Relaxed structures from a DFT study of HfI4 adsorbed on β-Si3N4(0001) with 6.0 NH2 and 6.0 NH per nm²

They can include metastable forms and reference structures, such as a clean host or a free molecule. Learned potentials proposed many of the starting structures, and made any amorphous part.

A slab (H45HfI4N69Si45), relaxed in r2SCAN+rVV10 with the first 60 atoms held:
164
Lattice="13.1581 0 0 -6.5791 11.3953 0 0 0 30" pbc="T T F"
H 10.907 0.976 5
H 6.859 1.361 5
H 1.971 1.461 5
H 4.328 4.775 5
H 0.28 5.159 5
H 8.55 5.26 5
H -2.251 8.573 5
H 6.859 8.957 5
H 1.971 9.058 5
H 4.546 1.866 5.36
H -0.657 2.727 5.36
H 9.268 3.005 5.359
H -2.033 5.664 5.36
H 5.922 6.525 5.36
H 2.689 6.803 5.359
H 4.546 9.463 5.36
H -0.657 10.323 5.36
H -3.89 10.602 5.359
N 8.772 0 6.197
Si 10.487 0.212 6.197
Si 7.731 1.379 6.197
Si 1.52 2.207 6.197
N -0.203 2.392 6.197
N 4.609 2.426 6.197
N 8.752 2.779 6.197
N 2.193 3.798 6.197
Si 3.908 4.011 6.197
Si 1.152 5.177 6.197
Si 8.099 6.006 6.197
N -1.97 6.225 6.197
N 6.376 6.191 6.197
N 2.173 6.577 6.197
N -4.386 7.597 6.197
Si -2.672 7.809 6.197
Si 7.731 8.975 6.197
Si 1.52 9.804 6.197
N -0.203 9.989 6.197
N 4.609 10.023 6.197
N -4.406 10.375 6.197
N 4.386 0 7.649
N 10.985 1.02 7.649
N 1.97 1.372 7.649
N 6.782 1.406 7.649
Si 5.059 1.591 7.649
Si -1.152 2.42 7.649
Si 9.251 3.586 7.649
N -2.193 3.799 7.649
N 4.406 4.818 7.649
N 0.203 5.205 7.649
N 8.549 5.171 7.649
Si -1.52 5.389 7.649
Si 5.427 6.218 7.649
Si 2.672 7.384 7.649
N 4.386 7.597 7.649
N -2.173 8.617 7.649
N 1.97 8.969 7.649
N 6.782 9.003 7.649
Si 5.059 9.188 7.649
Si -1.152 10.017 7.649
Si -3.908 11.183 7.649
N 8.771 0.003 9.124
Si 10.491 0.201 9.101
Si 7.735 1.391 9.107
Si 1.506 2.21 9.098
N -0.218 2.384 9.103
N 4.605 2.409 9.102
N 8.76 2.793 9.096
N 2.192 3.797 9.128
Si 3.912 4.003 9.102
Si 1.161 5.192 9.101
Si 8.084 6.006 9.101
N -1.96 6.209 9.094
N 6.36 6.189 9.094
N 2.183 6.592 9.093
N 8.77 7.597 9.123
Si -2.668 7.793 9.099
Si 7.736 8.986 9.101
Si 1.508 9.807 9.101
N -0.218 9.989 9.095
N 4.616 10.012 9.092
N -4.403 10.392 9.097
Si -1.167 9.995 10.549
N 10.989 0.997 10.558
N 1.958 1.381 10.567
N 6.793 1.417 10.567
Si 5.071 1.583 10.562
Si -1.164 2.396 10.567
Si 9.253 3.607 10.553
N -2.182 3.792 10.65
N 4.393 4.814 10.551
N 0.225 5.218 10.556
N 8.539 5.179 10.553
Si -1.494 5.38 10.554
Si 5.414 6.208 10.555
Si 2.674 7.407 10.552
N 4.392 7.603 10.64
N -2.18 8.598 10.55
N 1.948 8.975 10.554
N 6.797 9.034 10.556
Si 5.076 9.19 10.556
Si -3.907 11.195 10.552
N -2.194 11.386 10.637
N 8.757 2.742 11.938
N -2.011 6.245 11.926
N 6.427 6.218 11.93
N 2.187 6.538 11.933
N -0.166 10.002 11.934
N 4.561 10.05 11.936
Si 10.462 0.219 12.02
Si 7.745 1.375 12.024
Si 1.529 2.261 11.992
N -0.159 2.397 11.969
N 4.545 2.44 11.952
Si 3.914 4.034 12.029
Si 1.147 5.192 12.027
Si 8.121 6.012 12.018
Si -2.68 7.806 12.012
Si 7.714 8.958 12.024
Si 1.53 9.798 12.023
N -4.393 10.337 11.969
N 2.178 11.386 12.148
N 2.2 3.815 12.181
N -4.387 7.607 12.16
H 9.52 2.681 12.615
H -2.398 5.617 12.63
H 2.926 6.514 12.633
H 6.084 6.885 12.621
H 4.168 9.415 12.63
H -3.576 10.167 12.565
H 5.116 2.133 12.746
H -0.51 3.067 12.656
H -0.614 10.49 12.701
H 1.883 0.315 13.158
H 3.112 1.356 13.297
N 10.848 1.129 13.419
N 2.088 1.308 13.443
N 4.372 4.907 13.427
N 0.158 5.141 13.417
N 8.698 5.206 13.426
N -2.254 8.692 13.419
N 6.715 8.881 13.419
N 2.079 8.991 13.439
N 6.802 1.497 13.463
H 11.805 1.345 13.648
H 8.453 4.241 13.584
H 5.342 5.152 13.556
H -0.516 5.872 13.581
H 1.776 8.046 13.624
H 6.054 9.629 13.573
H -1.287 8.83 13.667
H 6.776 2.382 13.95
H 6.774 0.747 14.137
H -2.818 8.546 14.244
H 10.33 0.9 14.255
H 3.934 4.628 14.295
H 0.57 4.804 14.275
H 8.688 5.742 14.282
H 7.21 8.678 14.278
H 2.12 9.543 14.284
Hf 1.984 1.382 15.636
I 4.432 0.007 15.726
I -0.424 2.709 15.922
I -5.766 10.554 16.743
I 3.237 3.527 16.811

A slab (H45HfI4N69Si45), relaxed in r2SCAN+rVV10 with the first 60 atoms held:
164
Lattice="13.1581 0 0 -6.5791 11.3953 0 0 0 30" pbc="T T F"
H 10.907 0.976 5
H 6.859 1.361 5
H 1.971 1.461 5
H 4.328 4.775 5
H 0.28 5.159 5
H 8.55 5.26 5
H -2.251 8.573 5
H 6.859 8.957 5
H 1.971 9.058 5
H 4.546 1.866 5.36
H -0.657 2.727 5.36
H 9.268 3.005 5.359
H -2.033 5.664 5.36
H 5.922 6.525 5.36
H 2.689 6.803 5.359
H 4.546 9.463 5.36
H -0.657 10.323 5.36
H -3.89 10.602 5.359
N 8.772 0 6.197
Si 10.487 0.212 6.197
Si 7.731 1.379 6.197
Si 1.52 2.207 6.197
N -0.203 2.392 6.197
N 4.609 2.426 6.197
N 8.752 2.779 6.197
N 2.193 3.798 6.197
Si 3.908 4.011 6.197
Si 1.152 5.177 6.197
Si 8.099 6.006 6.197
N -1.97 6.225 6.197
N 6.376 6.191 6.197
N 2.173 6.577 6.197
N -4.386 7.597 6.197
Si -2.672 7.809 6.197
Si 7.731 8.975 6.197
Si 1.52 9.804 6.197
N -0.203 9.989 6.197
N 4.609 10.023 6.197
N -4.406 10.375 6.197
N 4.386 0 7.649
N 10.985 1.02 7.649
N 1.97 1.372 7.649
N 6.782 1.406 7.649
Si 5.059 1.591 7.649
Si -1.152 2.42 7.649
Si 9.251 3.586 7.649
N -2.193 3.799 7.649
N 4.406 4.818 7.649
N 0.203 5.205 7.649
N 8.549 5.171 7.649
Si -1.52 5.389 7.649
Si 5.427 6.218 7.649
Si 2.672 7.384 7.649
N 4.386 7.597 7.649
N -2.173 8.617 7.649
N 1.97 8.969 7.649
N 6.782 9.003 7.649
Si 5.059 9.188 7.649
Si -1.152 10.017 7.649
Si -3.908 11.183 7.649
N 8.769 0.001 9.119
Si 10.488 0.199 9.1
Si 7.737 1.39 9.103
Si 1.501 2.201 9.114
N -0.219 2.391 9.1
N 4.611 2.408 9.098
N 8.756 2.792 9.09
Si 3.917 3.994 9.101
Si 1.16 5.191 9.104
Si 8.087 6.008 9.102
N -1.956 6.212 9.093
N 6.359 6.185 9.091
N 2.184 6.586 9.091
N -4.387 7.599 9.12
Si -2.666 7.797 9.102
Si 7.739 8.989 9.101
Si 1.504 9.808 9.101
N -0.221 9.988 9.094
N 4.617 10.012 9.091
N -4.402 10.398 9.099
N 2.194 3.794 9.184
Si -1.189 2.406 10.547
Si 2.677 7.416 10.539
N 1.95 8.976 10.55
N 10.979 1 10.551
N 1.946 1.378 10.589
N 6.795 1.422 10.554
Si 5.082 1.573 10.553
Si 9.234 3.604 10.553
N 10.954 3.798 10.633
N 4.407 4.804 10.554
N 0.217 5.205 10.559
N 8.53 5.178 10.551
Si -1.515 5.379 10.554
Si 5.423 6.222 10.553
N 4.392 7.604 10.634
N -2.173 8.595 10.553
N 6.8 9.027 10.552
Si 5.081 9.194 10.554
Si -1.161 9.992 10.559
Si -3.903 11.188 10.566
N -2.191 11.389 10.648
N -0.18 2.441 11.925
N 4.536 2.446 11.922
N 8.742 2.731 11.928
N -2.007 6.248 11.928
N 6.429 6.229 11.927
N 2.183 6.524 11.901
N -0.16 9.998 11.938
N 4.565 10.056 11.928
Si 10.464 0.223 12.023
Si 7.722 1.365 12.029
Si 3.988 4.044 12.029
Si 1.082 5.255 12.045
Si 8.124 6.006 12.023
Si -2.677 7.814 12.026
Si 7.72 8.951 12.024
Si 1.535 9.799 12.027
N -4.388 10.319 11.962
Si 1.468 2.121 12.07
N -4.382 7.597 12.157
N 2.181 11.39 12.157
N 2.18 3.797 12.361
H 9.473 2.73 12.638
H -2.367 5.624 12.649
H 6.107 6.927 12.601
H 4.2 9.423 12.638
H -3.587 10.185 12.589
H -0.523 10.638 12.643
H 4.313 1.836 12.704
H -0.647 2.833 12.736
H 2.867 6.56 12.654
H 1.887 0.305 13.267
N 10.884 1.108 13.426
N 6.75 1.314 13.433
H 2.194 3.824 13.393
N 4.392 4.947 13.408
N 8.68 5.187 13.429
N -2.258 8.696 13.425
N 6.703 8.847 13.402
N 2.098 8.976 13.43
N 1.867 1.311 13.526
H 5.356 5.237 13.482
N 0.27 5.326 13.521
H 8.348 4.254 13.62
H -1.314 8.973 13.634
H 6.074 9.617 13.581
H 11.842 1.178 13.738
H 6.141 2.067 13.707
H -0.431 6.037 13.659
H 1.729 8.066 13.663
H 7.103 0.832 14.245
H 10.294 0.962 14.233
H 0.166 4.574 14.192
H 4.034 4.646 14.31
H 8.71 5.743 14.273
H -2.82 8.614 14.258
H 7.196 8.631 14.26
H 2.185 9.546 14.261
Hf 1.902 1.342 15.537
I -2.233 11.393 15.836
I -0.519 2.776 15.983
I 3.151 3.648 16.5
I -5.973 10.514 16.57
